Relaxed structures from a DFT study of the Σ73 (1 1 12)[1-10] symmetric tilt grain boundary in bcc W

They can include metastable forms and reference structures, such as a clean host or a free molecule. Learned potentials proposed many of the starting structures, and made any amorphous part.

One form of the boundary (W96), relaxed in r2SCAN:
96
Lattice="4.4816 0 0 2.2408 13.5379 0 0 0 25.6075" pbc="T T T"
W 4.482 1.123 0.237
W 2.241 3.345 0.534
W 4.482 5.557 0.733
W 2.241 7.778 0.858
W 4.482 10.013 1.026
W 2.241 12.256 1.322
W 2.241 0.971 1.79
W 4.482 3.168 2.148
W 2.241 5.358 2.335
W 4.482 7.578 2.436
W 2.241 9.823 2.574
W 4.482 12.099 2.821
W 4.482 0.814 3.397
W 2.241 2.988 3.789
W 4.482 5.17 3.968
W 2.241 7.404 4.021
W 4.482 9.635 4.095
W 2.241 11.921 4.31
W 2.241 0.685 5.002
W 4.482 2.786 5.592
W 2.241 5.06 5.587
W 4.482 7.298 5.605
W 2.241 9.501 5.63
W 4.482 11.719 5.711
W 2.241 11.719 7.093
W 2.241 2.786 7.212
W 4.482 5.06 7.217
W 2.241 7.298 7.199
W 4.482 9.501 7.174
W 4.482 0.685 7.802
W 4.482 11.921 8.495
W 2.241 9.635 8.709
W 2.241 5.17 8.837
W 4.482 7.404 8.783
W 4.482 2.988 9.015
W 2.241 0.814 9.407
W 2.241 12.099 9.984
W 4.482 9.823 10.231
W 2.241 7.578 10.369
W 4.482 5.358 10.469
W 2.241 3.168 10.656
W 4.482 0.971 11.014
W 4.482 12.256 11.482
W 2.241 10.013 11.779
W 4.482 7.778 11.946
W 2.241 5.557 12.071
W 4.482 3.345 12.27
W 2.241 1.123 12.567
W 2.241 12.415 13.041
W 4.482 10.192 13.338
W 2.241 7.981 13.537
W 4.482 5.76 13.662
W 2.241 3.525 13.829
W 4.482 1.282 14.126
W 4.482 12.567 14.594
W 2.241 10.369 14.952
W 4.482 8.18 15.139
W 2.241 5.96 15.239
W 4.482 3.715 15.377
W 2.241 1.439 15.624
W 2.241 12.723 16.201
W 4.482 10.55 16.593
W 4.482 6.134 16.825
W 2.241 8.368 16.771
W 2.241 3.903 16.899
W 4.482 1.616 17.113
W 4.482 12.853 17.806
W 4.482 4.037 18.434
W 2.241 6.24 18.409
W 4.482 8.478 18.391
W 2.241 10.751 18.396
W 2.241 1.818 18.515
W 4.482 1.818 19.897
W 2.241 4.037 19.978
W 4.482 6.24 20.002
W 2.241 8.478 20.021
W 4.482 10.751 20.016
W 2.241 12.853 20.606
W 2.241 1.616 21.298
W 4.482 3.903 21.513
W 2.241 6.134 21.587
W 4.482 8.368 21.64
W 2.241 10.55 21.819
W 4.482 12.723 22.211
W 4.482 1.439 22.787
W 2.241 3.715 23.034
W 4.482 5.96 23.172
W 2.241 8.18 23.272
W 4.482 10.369 23.46
W 2.241 12.567 23.818
W 2.241 1.282 24.285
W 4.482 3.525 24.582
W 2.241 5.76 24.75
W 4.482 7.981 24.875
W 2.241 10.192 25.074
W 4.482 12.415 25.371

One form of the boundary (W200), relaxed in r2SCAN:
200
Lattice="8.9633 0 0 -2.2408 13.5379 0 0 0 26.6877" pbc="T T T"
W 2.24 1.053 0.096
W 6.723 1.055 0.107
W -0.001 3.307 0.449
W 4.483 3.306 0.45
W 2.241 5.491 0.725
W 6.723 5.493 0.723
W 0.001 7.662 0.937
W 4.481 7.661 0.939
W 2.242 9.857 1.117
W 6.722 9.862 1.113
W 0.001 12.118 1.326
W 4.481 12.118 1.321
W 0.001 0.882 1.597
W 4.481 0.882 1.596
W 2.241 3.137 2.031
W 6.723 3.142 2.058
W 0.007 5.307 2.377
W 4.475 5.307 2.376
W 2.242 7.454 2.592
W 6.722 7.477 2.572
W 0.001 9.671 2.692
W 4.481 9.676 2.691
W 2.247 11.93 2.833
W 6.717 11.932 2.832
W 2.242 0.724 3.068
W 6.723 0.718 3.085
W 0.007 2.998 3.657
W 4.476 2.999 3.658
W 6.723 5.154 4.085
W 2.241 5.032 4.212
W 0.013 7.308 4.228
W 4.469 7.306 4.227
W 2.244 9.532 4.28
W 6.72 9.53 4.279
W -0.001 11.737 4.331
W 4.483 11.76 4.337
W -0.018 0.525 4.501
W 4.501 0.524 4.5
W 6.723 2.841 5.308
W 2.242 0.317 5.819
W 6.723 0.317 5.924
W 0 4.987 5.872
W 4.482 4.987 5.872
W 2.241 7.255 5.878
W 6.723 7.255 5.866
W 0 9.474 5.874
W 4.482 9.474 5.869
W 2.241 11.682 5.871
W 6.723 11.682 5.872
W 2.242 2.841 6.435
W 0.02 0.524 7.244
W 4.463 0.525 7.243
W 4.481 11.737 7.412
W 0.001 11.76 7.406
W 6.723 5.032 7.531
W -0.012 7.306 7.516
W 4.494 7.308 7.515
W 2.238 9.53 7.464
W 6.725 9.532 7.464
W 2.241 5.154 7.658
W -0.006 2.999 8.085
W 4.488 2.998 8.086
W 2.241 0.718 8.658
W 6.723 0.724 8.675
W 2.236 11.932 8.911
W 6.728 11.93 8.91
W -0.001 9.676 9.053
W 4.483 9.671 9.052
W 2.241 7.477 9.171
W 6.723 7.454 9.152
W -0.006 5.307 9.367
W 4.489 5.307 9.367
W 2.242 3.142 9.685
W 6.722 3.137 9.712
W -0.001 0.882 10.147
W 4.483 0.882 10.146
W 0 12.118 10.422
W 4.482 12.118 10.417
W 2.24 9.862 10.63
W 6.724 9.857 10.626
W -0.001 7.661 10.804
W 4.482 7.662 10.807
W 2.242 5.493 11.02
W 6.722 5.491 11.019
W 0.001 3.306 11.293
W 4.481 3.307 11.294
W 2.241 1.055 11.637
W 6.722 1.053 11.647
W 2.242 12.302 11.932
W 6.722 12.302 11.931
W 0 10.05 12.214
W 4.482 10.051 12.209
W 2.241 7.857 12.431
W 6.722 7.858 12.428
W 0 5.681 12.656
W 4.482 5.68 12.659
W 2.241 3.488 12.873
W 6.722 3.486 12.878
W -0.001 1.236 13.155
W 4.482 1.236 13.156
W 4.482 12.485 13.44
W -0.001 12.483 13.451
W 2.24 10.232 13.794
W 6.723 10.231 13.793
W -0.001 8.045 14.067
W 4.482 8.047 14.068
W 2.241 5.877 14.283
W 6.722 5.876 14.28
W 0.001 3.676 14.457
W 4.481 3.68 14.461
W 2.241 1.419 14.665
W 6.722 1.42 14.67
W 2.241 12.656 14.94
W 6.722 12.656 14.941
W -0.001 10.396 15.402
W 4.482 10.401 15.375
W 2.247 8.231 15.72
W 6.715 8.231 15.721
W 0 6.061 15.916
W 4.481 6.084 15.935
W 2.241 3.862 16.035
W 6.721 3.866 16.035
W 0.005 1.606 16.176
W 4.476 1.608 16.177
W 0 12.82 16.429
W 4.481 12.814 16.412
W 2.247 10.539 17.002
W 6.716 10.54 17.001
W 0 8.384 17.429
W 0.002 4.008 17.623
W 4.479 4.006 17.623
W 2.253 6.232 17.571
W 6.71 6.23 17.572
W 4.481 8.506 17.556
W 2.24 1.778 17.681
W 6.723 1.801 17.675
W 2.221 13.014 17.843
W 6.741 13.013 17.844
W -0.001 10.697 18.652
W 0 1.856 19.216
W 4.481 1.856 19.215
W 2.241 4.064 19.213
W 6.722 4.064 19.218
W 0 6.283 19.21
W 4.481 6.283 19.221
W 2.24 8.55 19.215
W 6.722 8.55 19.215
W 4.481 13.221 19.163
W -0.001 13.221 19.268
W 4.481 10.697 19.779
W 2.259 13.013 20.586
W 6.703 13.014 20.588
W 6.721 1.778 20.75
W 2.241 1.801 20.756
W -0.003 4.006 20.808
W 4.484 4.008 20.808
W 2.228 6.23 20.859
W 6.735 6.232 20.86
W 0 8.506 20.875
W 4.481 8.384 21.002
W 2.234 10.54 21.43
W 6.728 10.539 21.429
W -0.001 12.814 22.019
W 4.481 12.82 22.002
W -0.006 1.608 22.254
W 4.487 1.606 22.255
W 2.24 3.866 22.395
W 6.723 3.862 22.396
W -0.001 6.084 22.495
W 4.482 6.061 22.515
W 2.233 8.231 22.71
W 6.729 8.231 22.711
W 4.481 10.396 23.029
W 0 10.401 23.056
W 2.24 12.656 23.49
W 6.723 12.656 23.491
W 2.24 1.42 23.761
W 6.723 1.419 23.766
W -0.001 3.68 23.97
W 4.482 3.676 23.974
W 6.723 5.877 24.148
W 2.24 5.876 24.151
W 0 8.047 24.362
W 4.481 8.045 24.364
W 2.241 10.231 24.638
W 6.721 10.232 24.637
W 0 12.485 24.991
W 4.481 12.483 24.98
W 0.001 1.236 25.275
W 4.481 1.236 25.276
W 2.241 3.486 25.553
W 6.723 3.488 25.558
W 0.001 5.68 25.772
W 4.481 5.681 25.775
W 2.24 7.858 26.003
W 6.723 7.857 26
W 0 10.051 26.222
W 4.481 10.05 26.217
W 2.24 12.302 26.499
W 6.723 12.302 26.499

One form of the boundary (W194), relaxed in r2SCAN:
194
Lattice="8.9633 0 0 -2.2408 13.5379 0 0 0 25.8649" pbc="T T T"
W 1.12 7.932 0.123
W 5.602 7.939 0.147
W -1.118 10.171 0.432
W 3.359 10.172 0.431
W 1.12 12.382 0.628
W 5.602 12.379 0.638
W 1.12 1.047 0.772
W 5.603 1.047 0.78
W 3.362 3.265 0.956
W 7.842 3.266 0.958
W 1.121 5.51 1.234
W 5.602 5.511 1.258
W -1.126 7.774 1.691
W 3.367 7.774 1.691
W 1.12 9.99 2.034
W 5.602 10.004 2.033
W -1.119 12.185 2.246
W 3.36 12.185 2.247
W 7.84 0.849 2.375
W 3.364 0.855 2.368
W 1.119 3.075 2.513
W 5.603 3.087 2.524
W 3.367 5.35 2.753
W 7.837 5.351 2.753
W 1.121 7.601 3.179
W 5.602 7.63 3.238
W -1.135 9.828 3.654
W 3.376 9.829 3.654
W 1.121 12.016 3.873
W 5.602 11.977 3.906
W 1.118 0.669 3.967
W 5.605 0.671 3.971
W 3.363 2.904 4.06
W 7.842 2.904 4.061
W 1.121 5.114 4.212
W 5.603 5.193 4.257
W 3.495 7.498 4.84
W 7.709 7.497 4.838
W 1.122 9.723 5.31
W -1.134 11.849 5.541
W 3.375 11.852 5.542
W 3.361 0.552 5.569
W 7.844 0.552 5.569
W 1.122 2.755 5.605
W 5.602 2.758 5.602
W 5.602 9.574 5.571
W 3.353 5.016 5.697
W 7.854 5.015 5.696
W 1.12 7.194 5.888
W 5.603 4.937 7.088
W 1.12 0.521 7.173
W 5.603 0.524 7.172
W 3.36 2.735 7.157
W 7.845 2.735 7.157
W 1.121 4.896 7.154
W -1.095 9.518 7.165
W 3.336 9.517 7.165
W 1.122 11.824 7.186
W 5.601 11.821 7.189
W 5.603 7.428 7.825
W 1.12 7.308 8.31
W 3.377 5.106 8.548
W 7.829 5.107 8.548
W 1.121 2.815 8.719
W 5.602 2.834 8.706
W 3.363 0.61 8.773
W 7.842 0.61 8.772
W -1.123 11.912 8.821
W 3.364 11.914 8.819
W 5.602 9.738 8.998
W 1.12 9.777 9.097
W -1.179 7.55 9.52
W 3.42 7.551 9.52
W 5.603 5.285 10.011
W 1.121 5.239 10.069
W 3.368 3.006 10.245
W 7.837 3.006 10.244
W 1.12 0.763 10.375
W 5.603 0.766 10.368
W 1.121 12.104 10.485
W 5.602 12.094 10.475
W -1.125 9.923 10.706
W 3.366 9.924 10.705
W 5.602 7.716 11.067
W 1.12 7.696 11.153
W 3.37 5.439 11.54
W 7.835 5.439 11.541
W 1.12 3.185 11.805
W 5.602 3.19 11.797
W 3.362 0.961 11.966
W 7.842 0.96 11.964
W -1.122 12.291 12.104
W 3.363 12.294 12.101
W 1.121 10.093 12.321
W 5.601 10.093 12.314
W -1.125 7.861 12.632
W 3.365 7.86 12.632
W 1.12 5.599 13.079
W 5.602 5.606 13.056
W 3.364 3.366 13.364
W 7.84 3.367 13.364
W 1.12 1.159 13.57
W 5.602 1.156 13.56
W 1.12 12.491 13.713
W 5.603 12.491 13.705
W -1.119 10.272 13.89
W 3.36 10.273 13.889
W 1.121 8.027 14.191
W 5.602 8.028 14.166
W 3.356 5.763 14.623
W 7.848 5.764 14.623
W 1.12 3.534 14.965
W 5.603 3.548 14.966
W 3.362 1.353 15.179
W 7.842 1.353 15.179
W -1.118 12.689 15.308
W 3.359 12.683 15.3
W 5.603 10.463 15.445
W 1.119 10.451 15.456
W -1.115 8.187 15.685
W 3.355 8.188 15.685
W 5.602 5.937 16.111
W 1.121 5.908 16.17
W 3.347 3.709 16.586
W 7.857 3.71 16.587
W 5.601 1.522 16.805
W 1.121 1.561 16.839
W 1.118 12.867 16.903
W 5.604 12.869 16.899
W -1.12 10.634 16.994
W 3.36 10.634 16.992
W 5.601 8.424 17.144
W 1.12 8.345 17.19
W -0.987 6.041 17.771
W 3.227 6.04 17.772
W 5.601 3.815 18.242
W 3.347 1.686 18.474
W 7.856 1.689 18.474
W 1.12 3.964 18.503
W 1.121 10.78 18.534
W 5.6 10.783 18.537
W -1.122 12.986 18.502
W 3.361 12.986 18.501
W -1.131 8.523 18.628
W 3.37 8.522 18.629
W 5.603 6.344 18.82
W 1.12 8.601 20.02
W 1.121 1.717 20.122
W 5.601 1.714 20.119
W 3.386 4.021 20.098
W 7.817 4.02 20.097
W 5.602 8.642 20.087
W -1.122 10.803 20.089
W 3.362 10.803 20.09
W 1.119 13.013 20.105
W 5.603 13.017 20.105
W 1.12 6.11 20.758
W 5.602 6.23 21.243
W -1.106 8.431 21.48
W 3.346 8.432 21.48
W 1.12 10.704 21.638
W 5.602 10.723 21.652
W -1.119 12.928 21.705
W 3.36 12.928 21.705
W 3.359 1.624 21.752
W 7.845 1.626 21.753
W 1.12 3.8 21.931
W 5.602 3.761 22.03
W 3.302 5.987 22.453
W 7.901 5.987 22.453
W 1.12 8.253 22.944
W 5.602 8.299 23.002
W -1.114 10.532 23.177
W 3.355 10.532 23.177
W 1.119 12.772 23.301
W 5.603 12.775 23.308
W 1.12 1.443 23.407
W 5.602 1.434 23.418
W 3.357 3.614 23.638
W 7.847 3.615 23.639
W 1.12 5.822 24
W 5.602 5.842 24.085
W -1.112 8.099 24.473
W 3.353 8.099 24.472
W 1.12 10.348 24.73
W 5.603 10.353 24.738
W -1.12 12.578 24.896
W 3.36 12.577 24.899
W 3.36 1.244 25.033
W 7.844 1.247 25.037
W 1.121 3.445 25.246
W 5.601 3.445 25.253
W 3.357 5.678 25.564
W 7.847 5.676 25.564

One form of the boundary (W96), relaxed in r2SCAN:
96
Lattice="4.4816 0 0 2.2408 13.5379 0 0 0 25.6221" pbc="T T T"
W 4.482 11.13 0.254
W 2.241 13.338 0.398
W 2.241 2.032 0.522
W 4.482 4.274 0.724
W 2.241 6.532 1.086
W 4.482 8.774 1.591
W 2.241 10.942 1.885
W 4.482 13.143 1.997
W 4.482 1.849 2.089
W 2.241 4.08 2.225
W 4.482 6.38 2.669
W 2.241 8.612 3.258
W 2.241 1.684 3.637
W 4.482 10.755 3.567
W 2.241 13.007 3.602
W 4.482 3.95 3.745
W 2.241 6.138 3.98
W 4.482 1.634 5.207
W 2.241 3.799 5.207
W 4.482 8.384 5.207
W 2.241 10.691 5.207
W 4.482 12.944 5.207
W 2.241 6.138 6.435
W 4.482 3.95 6.67
W 2.241 1.684 6.777
W 4.482 10.755 6.848
W 2.241 13.007 6.813
W 2.241 8.612 7.157
W 4.482 6.38 7.746
W 2.241 4.08 8.189
W 4.482 1.849 8.326
W 4.482 13.143 8.418
W 2.241 10.942 8.53
W 4.482 8.774 8.824
W 2.241 6.532 9.329
W 4.482 4.274 9.691
W 2.241 2.032 9.892
W 2.241 13.338 10.017
W 4.482 11.13 10.16
W 2.241 8.927 10.422
W 4.482 6.69 10.821
W 2.241 4.445 11.237
W 4.482 2.217 11.463
W 2.241 0 11.613
W 2.241 11.321 11.762
W 4.482 9.093 11.989
W 2.241 6.848 12.404
W 4.482 4.611 12.803
W 2.241 2.408 13.066
W 4.482 0.2 13.209
W 4.482 11.506 13.333
W 2.241 9.264 13.535
W 4.482 7.006 13.897
W 2.241 4.764 14.402
W 4.482 2.595 14.696
W 2.241 0.395 14.808
W 2.241 11.689 14.9
W 4.482 9.458 15.036
W 2.241 7.158 15.48
W 4.482 4.926 16.069
W 4.482 0.531 16.413
W 2.241 2.783 16.378
W 4.482 11.854 16.448
W 2.241 9.588 16.556
W 4.482 7.4 16.791
W 2.241 0.594 18.018
W 4.482 2.847 18.018
W 2.241 5.154 18.018
W 4.482 9.739 18.018
W 2.241 11.904 18.018
W 4.482 7.4 19.246
W 2.241 9.588 19.481
W 4.482 0.531 19.624
W 4.482 11.854 19.588
W 2.241 2.783 19.659
W 4.482 4.926 19.968
W 2.241 7.158 20.557
W 4.482 9.458 21
W 2.241 11.689 21.137
W 2.241 0.395 21.229
W 4.482 2.595 21.341
W 2.241 4.764 21.635
W 4.482 7.006 22.14
W 2.241 9.264 22.502
W 4.482 11.506 22.703
W 4.482 0.2 22.828
W 2.241 2.408 22.971
W 4.482 4.611 23.233
W 2.241 6.848 23.632
W 4.482 9.093 24.048
W 2.241 11.321 24.275
W 2.241 0 24.424
W 4.482 2.217 24.573
W 2.241 4.445 24.8
W 4.482 6.69 25.215
W 2.241 8.927 25.614

One form of the boundary (W96), relaxed in r2SCAN:
96
Lattice="4.4816 0 0 2.2408 13.5379 0 0 0 25.4309" pbc="T T T"
W 3.006 3.343 0.054
W 5.172 5.571 0.371
W 2.924 7.8 0.703
W 5.253 10.014 1.036
W 3.072 12.226 1.242
W 3.075 0.916 1.414
W 0.772 3.159 1.608
W 2.892 5.397 1.928
W 5.112 7.625 2.263
W 3.037 9.845 2.643
W 5.358 12.034 2.844
W 0.886 0.72 2.972
W 3.053 2.983 3.15
W 5.035 5.225 3.48
W 2.719 7.464 3.817
W 5.341 9.682 4.311
W 3.216 0.557 4.532
W 3.211 11.887 4.468
W 0.938 2.804 4.649
W 2.568 5.11 5.099
W 4.667 7.17 5.333
W 1.12 0.488 6.112
W 3.361 2.672 6.112
W 3.361 9.616 6.112
W 5.602 11.795 6.112
W 2.055 7.17 6.89
W 4.155 5.11 7.124
W 1.303 2.804 7.574
W 3.506 0.557 7.691
W 3.511 11.887 7.755
W 5.863 9.682 7.912
W 4.003 7.464 8.406
W 1.688 5.225 8.743
W 3.67 2.983 9.073
W 1.355 0.72 9.251
W 5.846 12.034 9.379
W 3.686 9.845 9.58
W 1.61 7.625 9.961
W 3.83 5.397 10.295
W 1.469 3.159 10.615
W 3.648 0.916 10.809
W 3.651 12.226 10.981
W 5.951 10.014 11.187
W 3.798 7.8 11.52
W 1.551 5.571 11.852
W 3.716 3.343 12.169
W 1.422 1.115 12.375
W 5.904 12.423 12.564
W 3.716 10.195 12.769
W 1.551 7.967 13.086
W 3.798 5.738 13.418
W 1.469 3.523 13.752
W 3.651 1.312 13.957
W 3.648 12.622 14.129
W 5.951 10.379 14.324
W 3.83 8.141 14.643
W 1.61 5.913 14.978
W 3.686 3.693 15.359
W 1.364 1.504 15.559
W 5.836 12.818 15.687
W 3.67 10.555 15.865
W 1.688 8.313 16.195
W 4.003 6.074 16.533
W 1.382 3.856 17.027
W 3.511 1.651 17.183
W 3.506 12.981 17.248
W 5.784 10.734 17.364
W 4.155 8.428 17.815
W 2.055 6.368 18.049
W 1.12 1.742 18.827
W 3.361 3.922 18.827
W 3.361 10.866 18.827
W 5.602 13.05 18.827
W 4.667 6.368 19.605
W 2.568 8.428 19.839
W 5.42 10.734 20.289
W 3.216 12.981 20.406
W 3.211 1.651 20.471
W 0.859 3.856 20.627
W 2.719 6.074 21.121
W 5.035 8.313 21.458
W 3.053 10.555 21.789
W 5.368 12.818 21.967
W 0.877 1.504 22.095
W 3.037 3.693 22.295
W 5.112 5.913 22.676
W 2.892 8.141 23.011
W 5.253 10.379 23.33
W 3.075 12.622 23.525
W 3.072 1.312 23.696
W 0.772 3.523 23.902
W 2.924 5.738 24.236
W 5.172 7.967 24.567
W 3.006 10.195 24.885
W 5.3 12.423 25.09
W 0.819 1.115 25.279

The cleaved cell (W96), relaxed in r2SCAN:
96
Lattice="4.4816 0 0 2.2408 13.5379 0 0 0 38.6075" pbc="T T F"
W 2.242 11.482 6.95
W 4.482 9.718 7.139
W 2.242 7.298 7.434
W 4.482 4.778 7.63
W 2.242 3.109 7.804
W 4.482 0.436 8.118
W 4.482 11.883 8.352
W 2.242 9.621 8.615
W 4.482 7.441 8.804
W 2.242 5.267 9.065
W 4.482 2.925 9.306
W 2.242 0.74 9.557
W 2.242 12.07 9.924
W 4.482 9.849 10.202
W 2.242 7.632 10.492
W 4.482 5.39 10.639
W 2.242 3.16 10.87
W 4.482 0.917 11.186
W 4.482 12.243 11.487
W 2.242 10.024 11.782
W 4.482 7.815 12.009
W 2.242 5.594 12.209
W 4.482 3.344 12.425
W 2.242 1.096 12.701
W 2.242 12.404 13.084
W 4.482 10.202 13.376
W 2.242 8.011 13.627
W 4.482 5.79 13.779
W 2.242 3.532 13.968
W 4.482 1.271 14.248
W 4.482 12.568 14.655
W 2.242 10.385 15.006
W 4.482 8.206 15.21
W 2.242 5.991 15.351
W 4.482 3.73 15.493
W 2.242 1.432 15.732
W 2.242 12.723 16.28
W 4.482 10.565 16.659
W 4.482 6.165 16.926
W 2.242 8.397 16.862
W 2.242 3.92 17.006
W 4.482 1.615 17.217
W 4.482 12.861 17.89
W 4.482 4.059 18.533
W 2.242 6.273 18.51
W 4.482 8.507 18.48
W 2.242 10.777 18.498
W 2.242 1.834 18.613
W 4.482 1.834 19.995
W 2.242 4.059 20.074
W 4.482 6.273 20.097
W 2.242 8.507 20.128
W 4.482 10.777 20.11
W 2.242 12.861 20.717
W 2.242 1.615 21.391
W 4.482 3.92 21.602
W 2.242 6.165 21.682
W 4.482 8.397 21.746
W 2.242 10.565 21.948
W 4.482 12.723 22.327
W 4.482 1.432 22.876
W 2.242 3.73 23.114
W 4.482 5.991 23.257
W 2.242 8.206 23.397
W 4.482 10.385 23.602
W 2.242 12.568 23.952
W 2.242 1.271 24.359
W 4.482 3.532 24.64
W 2.242 5.79 24.828
W 4.482 8.011 24.98
W 2.242 10.202 25.232
W 4.482 12.404 25.524
W 4.482 1.096 25.906
W 2.242 3.344 26.182
W 4.482 5.594 26.399
W 2.242 7.815 26.599
W 4.482 10.024 26.826
W 2.242 12.243 27.12
W 2.242 0.917 27.421
W 4.482 3.16 27.737
W 2.242 5.39 27.968
W 4.482 7.632 28.115
W 2.242 9.849 28.405
W 4.482 12.07 28.684
W 4.482 0.74 29.05
W 2.242 2.925 29.301
W 4.482 5.267 29.543
W 2.242 7.441 29.803
W 4.482 9.621 29.992
W 2.242 11.883 30.255
W 2.242 0.436 30.489
W 4.482 3.109 30.803
W 2.242 4.778 30.977
W 4.482 7.298 31.173
W 2.242 9.718 31.468
W 4.482 11.482 31.657

The cleaved cell (W96, net moment 1 μB), relaxed in r2SCAN with forces of up to 0.11 eV/Å left:
96
Lattice="4.4816 0 0 2.2408 13.5379 0 0 0 38.6075" pbc="T T F"
W 4.482 7.224 6.459
W 2.242 11.554 7.466
W 4.482 9.463 7.667
W 2.242 7.322 7.793
W 4.482 5.254 8.072
W 2.242 2.824 8.421
W 4.482 0.403 8.605
W 4.482 11.867 8.848
W 2.242 9.666 9.148
W 4.482 7.459 9.432
W 2.242 5.206 9.536
W 4.482 2.975 9.76
W 2.242 0.751 10.037
W 2.242 12.093 10.448
W 4.482 9.873 10.74
W 2.242 7.625 10.972
W 4.482 5.397 11.18
W 2.242 3.174 11.411
W 4.482 0.949 11.675
W 4.482 12.259 12.005
W 2.242 10.038 12.306
W 4.482 7.829 12.559
W 2.242 5.595 12.717
W 4.482 3.355 12.928
W 2.242 1.113 13.2
W 2.242 12.413 13.604
W 4.482 10.215 13.901
W 2.242 8.02 14.127
W 4.482 5.802 14.302
W 2.242 3.547 14.491
W 4.482 1.285 14.752
W 4.482 12.579 15.169
W 2.242 10.395 15.523
W 4.482 8.216 15.748
W 2.242 5.996 15.861
W 4.482 3.735 16.006
W 2.242 1.441 16.245
W 2.242 12.736 16.795
W 4.482 10.575 17.183
W 4.482 6.17 17.446
W 2.242 8.401 17.375
W 2.242 3.93 17.525
W 4.482 1.627 17.727
W 4.482 12.871 18.406
W 4.482 4.059 19.049
W 2.242 6.272 19.023
W 4.482 8.512 19.006
W 2.242 10.782 19.003
W 2.242 1.835 19.13
W 4.482 1.83 20.507
W 2.242 4.056 20.589
W 4.482 6.271 20.614
W 2.242 8.507 20.64
W 4.482 10.774 20.625
W 2.242 12.857 21.23
W 2.242 1.613 21.906
W 4.482 3.92 22.117
W 2.242 6.164 22.192
W 4.482 8.393 22.268
W 2.242 10.563 22.454
W 4.482 12.722 22.844
W 4.482 1.432 23.389
W 2.242 3.728 23.632
W 4.482 5.988 23.773
W 2.242 8.203 23.906
W 4.482 10.38 24.12
W 2.242 12.563 24.471
W 2.242 1.264 24.873
W 4.482 3.526 25.152
W 2.242 5.786 25.331
W 4.482 8.001 25.512
W 2.242 10.198 25.737
W 4.482 12.399 26.039
W 4.482 1.087 26.416
W 2.242 3.343 26.702
W 4.482 5.595 26.902
W 2.242 7.809 27.091
W 4.482 10.007 27.334
W 2.242 12.225 27.639
W 2.242 0.909 27.93
W 4.482 3.165 28.246
W 2.242 5.402 28.467
W 4.482 7.61 28.702
W 2.242 9.823 28.905
W 4.482 12.046 29.192
W 4.482 0.733 29.552
W 2.242 2.926 29.832
W 4.482 5.236 30.027
W 2.242 7.43 30.27
W 4.482 9.62 30.486
W 2.242 11.862 30.785
W 2.242 0.404 30.995
W 4.482 3.082 31.263
W 2.242 4.865 31.435
W 2.242 9.631 31.911
W 4.482 11.47 32.148
